Relaxed point defects in ZrNbBaSrO6 (R-3)

Each is one defect in a periodic cell, named by the atoms that it adds and removes. Nearby atoms may have rearranged, and its site needn't be the most stable one. Unless it was free, the lattice is the bulk crystal's, which may come from another functional.

One Zr vacancy (Ba12Nb12O72Sr12Zr11), relaxed in r2SCAN:
119
Lattice="8.8786 -5.1261 0 -8.8786 -5.1261 0 -2.9595 -1.7087 -19.2861" pbc="T T T"
Zr 0 -6.835 -19.284
Ba -2.946 -8.63 -18.236
Ba 3.027 -8.489 -18.236
Ba -0.081 -3.386 -18.236
O -1.591 -10.983 -17.953
O 4.388 -6.139 -17.954
O -2.796 -3.383 -17.953
O 0.234 -8.457 -17.949
O -5.644 -8.447 -17.95
O -7.452 -6.266 -17.95
O -1.522 -6.226 -17.949
O -4.66 -5.79 -17.95
O 1.288 -5.821 -17.95
Nb -2.96 -1.709 -17.16
Nb -5.919 -6.835 -16.628
Nb 0 -6.834 -16.625
Ba -8.918 -5.169 -15.841
Ba -2.978 -5.07 -15.841
Ba 3.017 -5.139 -15.84
O -3.142 -10.446 -15.549
O -4.18 -2.623 -15.55
O -1.558 -2.309 -15.547
O -7.223 -7.859 -15.448
O -1.269 -7.897 -15.444
O -4.381 -7.454 -15.448
O 1.556 -7.4 -15.445
O -6.15 -5.194 -15.446
O -0.288 -5.204 -15.445
Nb 5.917 -6.834 -14.222
Nb -5.919 -6.836 -14.138
Nb 0.001 -6.834 -14.138
Sr -2.95 -8.567 -13.655
Sr 2.977 -8.524 -13.654
Sr -0.029 -3.413 -13.655
O -1.691 -10.846 -13.194
O 4.319 -6.292 -13.193
O -2.636 -3.362 -13.189
O -5.523 -8.501 -13.105
O 0.395 -8.509 -13.114
O -7.562 -6.345 -13.11
O -1.643 -6.336 -13.107
O -4.673 -5.664 -13.102
O 1.252 -5.656 -13.109
Zr -8.863 -5.127 -11.948
Zr -2.968 -5.138 -11.94
Zr 2.953 -5.111 -11.941
O -1.277 -9.087 -10.806
O -9.282 -6.79 -10.772
Sr -5.911 -6.835 -10.767
Sr -0.002 -6.826 -10.782
O 2.591 -6.815 -10.803
O -7.248 -4.636 -10.759
O -1.319 -4.579 -10.804
O 4.606 -4.643 -10.771
O -4.211 -3.959 -10.765
O 1.722 -3.958 -10.753
O -3.328 -6.781 -10.745
Sr -2.964 -1.715 -10.745
Zr -2.956 -8.556 -9.643
Zr -5.919 -3.417 -9.643
Zr -0.004 -3.404 -9.643
Sr 0.004 -10.246 -8.541
O -4.681 -8.002 -8.533
O 1.252 -8.002 -8.522
O -1.64 -7.382 -8.482
O -7.566 -7.318 -8.515
O 4.289 -7.325 -8.527
O 0.369 -5.18 -8.541
O 6.322 -5.171 -8.514
O -5.55 -5.146 -8.483
Sr -2.958 -5.134 -8.504
Sr 2.952 -5.125 -8.519
O -1.683 -2.873 -8.48
Zr -5.913 -6.85 -7.345
Zr 0.009 -6.822 -7.346
Zr 5.903 -6.834 -7.338
O -4.211 -6.305 -6.177
O 1.713 -6.296 -6.184
O -1.317 -5.625 -6.179
O 4.603 -5.616 -6.176
O -3.354 -3.452 -6.172
O 2.563 -3.46 -6.181
O -0.323 -8.599 -6.097
O -7.279 -5.668 -6.093
O -1.268 -1.115 -6.092
Sr -2.931 -8.548 -5.632
Sr -5.937 -3.436 -5.632
Sr -0.01 -3.394 -5.631
Nb -8.877 -5.127 -5.064
Nb -2.961 -5.127 -5.148
Nb 2.96 -5.125 -5.148
O -2.672 -6.757 -3.841
O 3.191 -6.767 -3.84
O -4.515 -4.56 -3.841
O 1.421 -4.507 -3.838
O -1.691 -4.064 -3.842
O 4.264 -4.102 -3.838
O -1.401 -9.652 -3.739
O 1.221 -9.338 -3.736
O 0.183 -1.515 -3.737
Ba 0.018 -6.891 -3.445
Ba -5.976 -6.822 -3.446
Ba 5.959 -6.792 -3.445
Nb -2.96 -5.126 -2.661
Nb 2.959 -5.126 -2.658
Nb -8.878 -5.126 -2.126
O -0.163 -8.578 -1.333
O 1.701 -6.17 -1.336
O -4.248 -6.14 -1.336
O -7.348 -5.822 -1.332
O -1.438 -5.735 -1.337
O 4.493 -5.694 -1.336
O -3.193 -3.504 -1.337
O 2.684 -3.514 -1.336
O -1.368 -0.978 -1.333
Ba -2.878 -8.575 -1.05
Ba -5.987 -3.472 -1.05
Ba -0.013 -3.331 -1.05
Zr -2.959 -5.126 -0.002
